Relaxed structures from a DFT study of Mo(CO)5 adsorbed on Si-terminated tetragonal MoSi2(112) precovered with 2.4 Cl per nm²

They can include metastable forms and reference structures, such as a clean host or a free molecule. Learned potentials proposed many of the starting structures, and made any amorphous part.

A slab (C5Cl4Mo33O5Si80), relaxed in rev-vdW-DF2 with the first 64 atoms held:
127
Lattice="12.8556 0 0 -0.0108 12.8556 0 0 0 27.5" pbc="T T F"
Si 0.033 0.033 6
Si 6.461 0.033 6
Si 3.244 3.247 6
Si 9.672 3.247 6
Si 0.028 6.461 6
Si 6.456 6.461 6
Si 3.239 9.675 6
Si 9.667 9.675 6
Si 4.03 0.817 6.673
Si 10.458 0.817 6.673
Si 0.814 4.031 6.673
Si 7.242 4.031 6.673
Si 4.025 7.245 6.673
Si 10.453 7.245 6.673
Si 0.808 10.459 6.673
Si 7.236 10.459 6.673
Mo 1.63 1.631 7.321
Mo 8.058 1.631 7.321
Mo 4.841 4.845 7.321
Mo 11.269 4.845 7.321
Mo 1.624 8.059 7.321
Mo 8.052 8.059 7.321
Mo 4.836 11.273 7.321
Mo 11.263 11.273 7.321
Si 5.657 2.445 7.968
Si 12.085 2.445 7.968
Si 2.44 5.659 7.968
Si 8.868 5.659 7.968
Si 5.652 8.873 7.968
Si 12.079 8.873 7.968
Si 2.435 12.087 7.968
Si 8.863 12.087 7.968
Si 0.015 0.015 8.641
Si 6.443 0.015 8.641
Si 3.226 3.229 8.641
Si 9.654 3.229 8.641
Si 0.01 6.443 8.641
Si 6.438 6.443 8.641
Si 3.221 9.657 8.641
Si 9.649 9.657 8.641
Mo 4.042 0.829 9.289
Mo 10.47 0.829 9.289
Mo 0.826 4.043 9.289
Mo 7.253 4.043 9.289
Mo 4.037 7.257 9.289
Mo 10.465 7.257 9.289
Mo 0.82 10.471 9.289
Mo 7.248 10.471 9.289
Si 1.642 1.643 9.937
Si 8.069 1.643 9.937
Si 4.853 4.857 9.937
Si 11.281 4.857 9.937
Si 1.636 8.071 9.937
Si 8.064 8.071 9.937
Si 4.847 11.285 9.937
Si 11.275 11.285 9.937
Si 5.639 2.427 10.609
Si 12.066 2.427 10.609
Si 2.422 5.641 10.609
Si 8.85 5.641 10.609
Si 5.633 8.855 10.609
Si 12.061 8.855 10.609
Si 2.417 12.069 10.609
Si 8.845 12.069 10.609
Mo 3.225 9.664 11.249
Mo 0.015 0.017 11.251
Mo 6.455 0.013 11.262
Mo 3.224 3.23 11.252
Mo 9.659 3.235 11.253
Mo 0.011 6.449 11.257
Mo 6.448 6.447 11.254
Mo 9.652 9.671 11.285
Si 10.447 0.809 11.819
Si 0.816 4.029 11.845
Si 4.018 7.241 11.849
Si 10.43 7.256 11.834
Si 0.795 10.464 11.835
Si 4.025 0.822 11.852
Si 7.243 4.021 11.852
Si 7.25 10.436 11.855
Si 11.286 4.829 12.725
Si 4.848 4.851 12.729
Si 1.647 8.054 12.724
Si 4.803 11.28 12.668
Si 1.633 1.639 12.764
Si 8.059 1.647 12.767
Si 8.055 8.075 12.787
Si 11.271 11.272 12.761
Mo 5.619 2.426 13.133
Mo 12.066 2.425 13.149
Mo 2.421 5.628 13.135
Mo 5.601 8.84 13.134
Mo 8.832 5.617 13.162
Mo 12.048 8.824 13.169
Mo 2.41 12.058 13.159
Mo 8.812 12.054 13.229
Si 6.41 0.103 13.841
Si 3.254 3.269 13.846
Si 6.45 6.474 13.831
Si 0.05 0.011 13.856
Si 9.639 3.264 13.857
Si 0.097 6.425 13.856
Si 3.286 9.653 13.856
Si 9.701 9.661 13.932
Si 10.462 0.833 14.243
Si 10.569 7.013 14.265
Si 0.905 10.292 14.28
Si 6.89 10.617 14.319
Si 0.824 3.946 14.445
Si 3.904 0.862 14.458
Si 7.085 4.046 14.477
Si 4.022 7.121 14.467
Mo 8.66 10.722 16.369
Cl 0.769 3.917 16.542
C 8.497 12.784 16.531
Cl 3.931 0.842 16.559
Cl 7.093 4.133 16.569
Cl 4.036 7.197 16.567
C 8.611 8.682 16.567
C 10.712 10.857 16.551
O 8.353 1.026 16.844
O 8.506 7.565 16.825
C 6.648 10.626 16.793
O 11.823 10.96 16.828
O 5.584 10.562 17.238
C 8.755 10.742 18.371
O 8.815 10.747 19.52

A slab (C5Cl4Mo33O5Si80), relaxed in rev-vdW-DF2 with the first 64 atoms held:
127
Lattice="12.8556 0 0 -0.0108 12.8556 0 0 0 27.5" pbc="T T F"
Si 0.033 0.033 6
Si 6.461 0.033 6
Si 3.244 3.247 6
Si 9.672 3.247 6
Si 0.028 6.461 6
Si 6.456 6.461 6
Si 3.239 9.675 6
Si 9.667 9.675 6
Si 4.03 0.817 6.673
Si 10.458 0.817 6.673
Si 0.814 4.031 6.673
Si 7.242 4.031 6.673
Si 4.025 7.245 6.673
Si 10.453 7.245 6.673
Si 0.808 10.459 6.673
Si 7.236 10.459 6.673
Mo 1.63 1.631 7.321
Mo 8.058 1.631 7.321
Mo 4.841 4.845 7.321
Mo 11.269 4.845 7.321
Mo 1.624 8.059 7.321
Mo 8.052 8.059 7.321
Mo 4.836 11.273 7.321
Mo 11.263 11.273 7.321
Si 5.657 2.445 7.968
Si 12.085 2.445 7.968
Si 2.44 5.659 7.968
Si 8.868 5.659 7.968
Si 5.652 8.873 7.968
Si 12.079 8.873 7.968
Si 2.435 12.087 7.968
Si 8.863 12.087 7.968
Si 0.015 0.015 8.641
Si 6.443 0.015 8.641
Si 3.226 3.229 8.641
Si 9.654 3.229 8.641
Si 0.01 6.443 8.641
Si 6.438 6.443 8.641
Si 3.221 9.657 8.641
Si 9.649 9.657 8.641
Mo 4.042 0.829 9.289
Mo 10.47 0.829 9.289
Mo 0.826 4.043 9.289
Mo 7.253 4.043 9.289
Mo 4.037 7.257 9.289
Mo 10.465 7.257 9.289
Mo 0.82 10.471 9.289
Mo 7.248 10.471 9.289
Si 1.642 1.643 9.937
Si 8.069 1.643 9.937
Si 4.853 4.857 9.937
Si 11.281 4.857 9.937
Si 1.636 8.071 9.937
Si 8.064 8.071 9.937
Si 4.847 11.285 9.937
Si 11.275 11.285 9.937
Si 5.639 2.427 10.609
Si 12.066 2.427 10.609
Si 2.422 5.641 10.609
Si 8.85 5.641 10.609
Si 5.633 8.855 10.609
Si 12.061 8.855 10.609
Si 2.417 12.069 10.609
Si 8.845 12.069 10.609
Mo 6.446 0.021 11.249
Mo 9.646 9.656 11.25
Mo 0.025 0.015 11.252
Mo 3.237 3.239 11.258
Mo 9.656 3.229 11.253
Mo 0.019 6.442 11.252
Mo 6.439 6.454 11.254
Mo 3.236 9.662 11.257
Si 4.035 0.801 11.834
Si 0.803 4.027 11.849
Si 7.239 4.028 11.84
Si 10.447 7.242 11.85
Si 4.005 7.265 11.836
Si 10.455 0.809 11.856
Si 0.8 10.454 11.851
Si 7.224 10.455 11.867
Si 1.628 1.643 12.749
Si 8.077 1.609 12.736
Si 4.851 4.819 12.694
Si 8.072 8.062 12.743
Si 11.279 4.846 12.759
Si 1.628 8.064 12.772
Si 4.853 11.276 12.773
Si 11.276 11.274 12.761
Mo 12.058 2.413 13.131
Mo 12.053 8.842 13.128
Mo 8.839 12.047 13.14
Mo 5.62 2.407 13.176
Mo 2.391 5.613 13.168
Mo 8.845 5.624 13.152
Mo 5.616 8.829 13.232
Mo 2.394 12.054 13.161
Si 0.051 0.027 13.844
Si 6.486 0.007 13.845
Si 6.519 6.419 13.839
Si 0.036 6.455 13.84
Si 9.721 9.649 13.839
Si 3.236 9.662 13.841
Si 9.735 3.204 13.855
Si 3.226 3.251 13.853
Si 3.953 0.783 14.289
Si 7.341 3.867 14.292
Si 4.154 6.944 14.264
Si 7.343 10.311 14.389
Si 10.51 0.651 14.464
Si 0.779 3.922 14.466
Si 10.506 7.114 14.45
Si 0.837 10.3 14.466
Cl 10.517 7.118 16.55
Cl 10.487 0.724 16.56
Cl 0.789 3.958 16.56
Mo 6.28 9.404 16.628
Cl 0.782 10.394 16.559
C 6.916 7.446 16.818
C 5.508 11.29 16.752
C 4.358 8.663 16.917
C 8.198 10.032 16.916
O 5.059 12.33 16.973
O 7.197 6.369 17.115
O 9.261 10.356 17.225
O 3.347 8.258 17.289
C 6.312 9.498 18.617
O 6.361 9.584 19.765

A slab (C5Cl4Mo33O5Si80), relaxed in rev-vdW-DF2 with the first 64 atoms held:
127
Lattice="12.8556 0 0 -0.0108 12.8556 0 0 0 27.5" pbc="T T F"
Si 0.033 0.033 6
Si 6.461 0.033 6
Si 3.244 3.247 6
Si 9.672 3.247 6
Si 0.028 6.461 6
Si 6.456 6.461 6
Si 3.239 9.675 6
Si 9.667 9.675 6
Si 4.03 0.817 6.673
Si 10.458 0.817 6.673
Si 0.814 4.031 6.673
Si 7.242 4.031 6.673
Si 4.025 7.245 6.673
Si 10.453 7.245 6.673
Si 0.808 10.459 6.673
Si 7.236 10.459 6.673
Mo 1.63 1.631 7.321
Mo 8.058 1.631 7.321
Mo 4.841 4.845 7.321
Mo 11.269 4.845 7.321
Mo 1.624 8.059 7.321
Mo 8.052 8.059 7.321
Mo 4.836 11.273 7.321
Mo 11.263 11.273 7.321
Si 5.657 2.445 7.968
Si 12.085 2.445 7.968
Si 2.44 5.659 7.968
Si 8.868 5.659 7.968
Si 5.652 8.873 7.968
Si 12.079 8.873 7.968
Si 2.435 12.087 7.968
Si 8.863 12.087 7.968
Si 0.015 0.015 8.641
Si 6.443 0.015 8.641
Si 3.226 3.229 8.641
Si 9.654 3.229 8.641
Si 0.01 6.443 8.641
Si 6.438 6.443 8.641
Si 3.221 9.657 8.641
Si 9.649 9.657 8.641
Mo 4.042 0.829 9.289
Mo 10.47 0.829 9.289
Mo 0.826 4.043 9.289
Mo 7.253 4.043 9.289
Mo 4.037 7.257 9.289
Mo 10.465 7.257 9.289
Mo 0.82 10.471 9.289
Mo 7.248 10.471 9.289
Si 1.642 1.643 9.937
Si 8.069 1.643 9.937
Si 4.853 4.857 9.937
Si 11.281 4.857 9.937
Si 1.636 8.071 9.937
Si 8.064 8.071 9.937
Si 4.847 11.285 9.937
Si 11.275 11.285 9.937
Si 5.639 2.427 10.609
Si 12.066 2.427 10.609
Si 2.422 5.641 10.609
Si 8.85 5.641 10.609
Si 5.633 8.855 10.609
Si 12.061 8.855 10.609
Si 2.417 12.069 10.609
Si 8.845 12.069 10.609
Mo 0.017 0.013 11.255
Mo 6.442 0.025 11.254
Mo 3.236 3.224 11.256
Mo 9.658 3.235 11.25
Mo 6.444 6.449 11.256
Mo 0.006 6.456 11.259
Mo 3.225 9.658 11.258
Mo 9.667 9.656 11.267
Si 4.031 0.816 11.844
Si 10.458 0.808 11.849
Si 7.238 4.026 11.838
Si 7.246 10.431 11.825
Si 0.788 10.462 11.818
Si 0.817 4.02 11.852
Si 4.017 7.244 11.853
Si 10.431 7.261 11.854
Si 8.077 1.63 12.739
Si 11.271 4.816 12.682
Si 4.844 4.852 12.723
Si 4.824 11.292 12.729
Si 1.632 1.634 12.766
Si 1.638 8.045 12.753
Si 8.086 8.076 12.81
Si 11.261 11.281 12.77
Mo 12.058 2.419 13.132
Mo 2.419 5.62 13.133
Mo 8.825 12.059 13.134
Mo 5.622 2.414 13.176
Mo 8.839 5.612 13.161
Mo 5.612 8.835 13.159
Mo 12.046 8.831 13.236
Mo 2.41 12.066 13.152
Si 9.703 3.232 13.848
Si 3.241 3.258 13.845
Si 0.078 6.388 13.824
Si 6.461 6.463 13.838
Si 0.011 0.051 13.857
Si 6.441 0.071 13.851
Si 3.289 9.633 13.859
Si 9.65 9.721 13.921
Si 0.91 10.357 14.233
Si 7.223 3.964 14.297
Si 10.591 6.994 14.346
Si 7.064 10.541 14.251
Si 10.368 0.808 14.444
Si 3.919 0.823 14.454
Si 0.812 3.908 14.465
Si 4.07 7.057 14.475
Mo 10.865 8.784 16.446
Cl 3.917 0.774 16.55
Cl 10.244 0.854 16.547
Cl 0.8 3.905 16.565
Cl 4.159 7.105 16.573
C 12.693 7.816 16.63
C 9.148 9.854 16.716
C 11.938 10.543 16.742
C 9.7 7.143 16.781
O 0.844 7.348 16.927
O 8.207 10.436 17.046
O 12.515 11.453 17.141
O 9.009 6.304 17.172
C 10.943 8.71 18.437
O 10.981 8.651 19.586

A slab (C5Cl4Mo33O5Si80), relaxed in rev-vdW-DF2 with the first 64 atoms held:
127
Lattice="12.8556 0 0 -0.0108 12.8556 0 0 0 27.5" pbc="T T F"
Si 0.033 0.033 6
Si 6.461 0.033 6
Si 3.244 3.247 6
Si 9.672 3.247 6
Si 0.028 6.461 6
Si 6.456 6.461 6
Si 3.239 9.675 6
Si 9.667 9.675 6
Si 4.03 0.817 6.673
Si 10.458 0.817 6.673
Si 0.814 4.031 6.673
Si 7.242 4.031 6.673
Si 4.025 7.245 6.673
Si 10.453 7.245 6.673
Si 0.808 10.459 6.673
Si 7.236 10.459 6.673
Mo 1.63 1.631 7.321
Mo 8.058 1.631 7.321
Mo 4.841 4.845 7.321
Mo 11.269 4.845 7.321
Mo 1.624 8.059 7.321
Mo 8.052 8.059 7.321
Mo 4.836 11.273 7.321
Mo 11.263 11.273 7.321
Si 5.657 2.445 7.968
Si 12.085 2.445 7.968
Si 2.44 5.659 7.968
Si 8.868 5.659 7.968
Si 5.652 8.873 7.968
Si 12.079 8.873 7.968
Si 2.435 12.087 7.968
Si 8.863 12.087 7.968
Si 0.015 0.015 8.641
Si 6.443 0.015 8.641
Si 3.226 3.229 8.641
Si 9.654 3.229 8.641
Si 0.01 6.443 8.641
Si 6.438 6.443 8.641
Si 3.221 9.657 8.641
Si 9.649 9.657 8.641
Mo 4.042 0.829 9.289
Mo 10.47 0.829 9.289
Mo 0.826 4.043 9.289
Mo 7.253 4.043 9.289
Mo 4.037 7.257 9.289
Mo 10.465 7.257 9.289
Mo 0.82 10.471 9.289
Mo 7.248 10.471 9.289
Si 1.642 1.643 9.937
Si 8.069 1.643 9.937
Si 4.853 4.857 9.937
Si 11.281 4.857 9.937
Si 1.636 8.071 9.937
Si 8.064 8.071 9.937
Si 4.847 11.285 9.937
Si 11.275 11.285 9.937
Si 5.639 2.427 10.609
Si 12.066 2.427 10.609
Si 2.422 5.641 10.609
Si 8.85 5.641 10.609
Si 5.633 8.855 10.609
Si 12.061 8.855 10.609
Si 2.417 12.069 10.609
Si 8.845 12.069 10.609
Mo 3.231 3.239 11.245
Mo 0.018 0.016 11.255
Mo 6.452 0.016 11.25
Mo 9.654 3.248 11.281
Mo 0.016 6.443 11.257
Mo 6.447 6.444 11.258
Mo 3.222 9.659 11.254
Mo 9.65 9.661 11.254
Si 4.023 0.81 11.846
Si 10.436 0.828 11.83
Si 4.017 7.245 11.846
Si 10.436 7.239 11.817
Si 7.237 10.45 11.848
Si 0.81 10.459 11.846
Si 0.805 4.035 11.857
Si 7.259 4.007 11.853
Si 4.818 4.842 12.648
Si 1.649 1.635 12.746
Si 1.612 8.07 12.738
Si 4.846 11.282 12.743
Si 11.275 11.26 12.724
Si 8.07 1.656 12.79
Si 11.288 4.836 12.778
Si 8.055 8.074 12.782
Mo 5.611 2.408 13.13
Mo 12.056 8.854 13.146
Mo 2.414 12.059 13.135
Mo 12.063 2.4 13.151
Mo 2.414 5.616 13.177
Mo 8.818 5.625 13.23
Mo 5.61 8.851 13.157
Mo 8.829 12.049 13.156
Si 6.465 0.049 13.826
Si 3.3 3.223 13.828
Si 6.41 6.507 13.832
Si 0.095 0.01 13.857
Si 9.718 3.244 13.939
Si 0.064 6.417 13.867
Si 3.219 9.715 13.853
Si 9.641 9.685 13.859
Si 10.511 7.202 14.232
Si 10.548 0.64 14.252
Si 6.911 4.168 14.326
Si 3.889 7.297 14.303
Si 0.773 10.414 14.444
Si 4.042 0.681 14.465
Si 0.976 3.708 14.467
Si 7.12 10.479 14.467
Mo 8.626 4.396 16.405
C 8.278 6.431 16.516
Cl 0.735 10.365 16.543
Cl 4.059 0.733 16.559
C 8.905 2.379 16.641
Cl 1.155 3.529 16.554
Cl 7.069 10.619 16.558
C 10.605 4.945 16.66
C 6.634 4.108 16.785
O 8.079 7.533 16.786
O 9.026 1.27 16.93
O 11.613 5.387 16.988
O 5.564 3.993 17.208
C 8.649 4.437 18.404
O 8.658 4.456 19.555
